Relaxed structures: AlAs0.625Sb0.375/AlAs0.8125Sb0.1875 on AlAs0.8125Sb0.1875(001)

Each layer is strained to the substrate's lattice, and an alloy is one quasirandom cell.

Bulk AlAs0.625Sb0.375, strained in its (001) plane (AlAs0.625Sb0.375), relaxed in r2SCAN+rVV10:
{"group": "Pm", "cell": {"a": 8.144, "b": 8.144, "c": 11.873, "beta": 90.0}, "sites": [["Al", "1a", 0.0017, 0, 0.5579], ["Al", "1a", 0.0123, 0, 0.0716], ["Al", "1a", 0.486, 0, 0.0684], ["Al", "1a", 0.5004, 0, 0.5428], ["Al", "1b", 0.0006, 0.5, 0.0815], ["Al", "1b", 0.0137, 0.5, 0.5669], ["Al", "1b", 0.4838, 0.5, 0.552], ["Al", "1b", 0.4993, 0.5, 0.078], ["Al", "2c", 0.2379, 0.2356, 0.8151], ["Al", "2c", 0.2475, 0.2488, 0.3145], ["Al", "2c", 0.7516, 0.2365, 0.306], ["Al", "2c", 0.7642, 0.2498, 0.8046], ["As", "1a", 0.2455, 0, 0.4326], ["As", "1a", 0.2456, 0, 0.943], ["As", "1a", 0.7558, 0, 0.4329], ["As", "1b", 0.2429, 0.5, 0.4315], ["As", "2c", 0.0038, 0.2452, 0.1925], ["As", "2c", 0.0063, 0.2456, 0.682], ["As", "2c", 0.4955, 0.2453, 0.1927], ["Sb", "1a", 0.7526, 0, 0.942], ["Sb", "1b", 0.2466, 0.5, 0.9418], ["Sb", "1b", 0.7535, 0.5, 0.9423], ["Sb", "1b", 0.7541, 0.5, 0.4334], ["Sb", "2c", 0.496, 0.2454, 0.6833]]}

A superlattice of the two layers (48 Al, 37 As and 11 Sb atoms), relaxed in r2SCAN:
96
Lattice="8.1445 0 0 0 8.1445 0 0 0 35.0801" pbc="T T T"
Al 0 0.028 0.759
Al 4.072 0.099 0.839
Al 0 4.041 0.795
Al 4.072 3.973 0.876
As 2.007 0.037 2.199
As 6.137 0.037 2.199
As 2.007 4.033 2.254
As 6.137 4.033 2.254
Al 1.956 6.133 3.584
Al 6.189 6.133 3.584
Al 2.01 2.007 3.689
Al 6.135 2.007 3.689
As 0 1.995 5.118
As 4.072 1.97 5.079
Sb 4.072 6.144 5.137
As 0 6.162 5.076
Al 0 4.086 6.416
Al 4.072 3.928 6.531
Al 0 0.005 6.602
Al 4.072 0.117 6.716
As 1.999 0.051 8.089
As 6.145 0.051 8.089
Sb 1.997 4.041 8.102
Sb 6.148 4.041 8.102
Al 2.037 6.226 9.556
Al 6.108 6.226 9.556
Al 1.918 1.936 9.68
Al 6.227 1.936 9.68
As 0 1.989 11.21
Sb 4.072 1.999 11.199
Sb 0 6.137 11.198
Sb 4.072 6.147 11.203
Al 0 3.955 12.693
Al 0 0.099 12.767
Al 4.072 4.069 12.808
Al 4.072 0.003 12.885
As 1.996 0.032 14.226
As 6.148 0.032 14.226
As 1.997 4.036 14.171
As 6.147 4.036 14.171
Al 1.912 6.095 15.557
Al 6.232 6.095 15.557
Al 2.037 2.046 15.66
Al 6.108 2.046 15.66
Sb 4.072 6.099 17.048
As 0 2.045 17.055
As 4.072 2.043 17.082
As 0 6.099 17.099
Al 0 0.032 18.48
Al 0 4.04 18.495
Al 4.072 0.088 18.576
Al 4.072 3.982 18.591
As 2.006 0.039 19.939
As 6.139 0.039 19.939
As 2.006 4.032 19.95
As 6.139 4.032 19.95
Al 1.948 6.11 21.292
Al 6.197 6.11 21.292
Al 2.019 2.033 21.415
Al 6.125 2.033 21.415
As 0 2.034 22.825
As 4.072 2.034 22.837
As 0 6.109 22.786
Sb 4.072 6.109 22.827
Al 0 4.074 24.211
Al 0 8.141 24.212
Al 4.072 0.093 24.356
Al 4.072 3.978 24.354
As 1.981 0.012 25.691
As 6.164 0.012 25.691
As 1.981 4.059 25.691
As 6.164 4.059 25.691
Al 1.917 2.035 27.112
Al 6.227 2.035 27.112
Al 1.934 6.108 27.096
Al 6.211 6.108 27.096
As 0 2.034 28.628
Sb 4.072 2.034 28.625
As 0 6.109 28.626
Sb 4.072 6.11 28.622
Al 0 4.056 30.046
Al 0 0.014 30.052
Al 4.072 4.075 30.253
Al 4.072 8.141 30.26
As 1.974 0.015 31.565
As 6.171 0.015 31.565
As 1.974 4.056 31.554
As 6.171 4.056 31.554
Al 1.909 6.102 32.937
Al 6.236 6.102 32.937
Al 2.012 2.041 33.004
Al 6.132 2.041 33.004
As 0 2.045 34.429
As 4.072 2.046 34.412
Sb 4.072 6.098 34.419
As 0 6.098 34.476
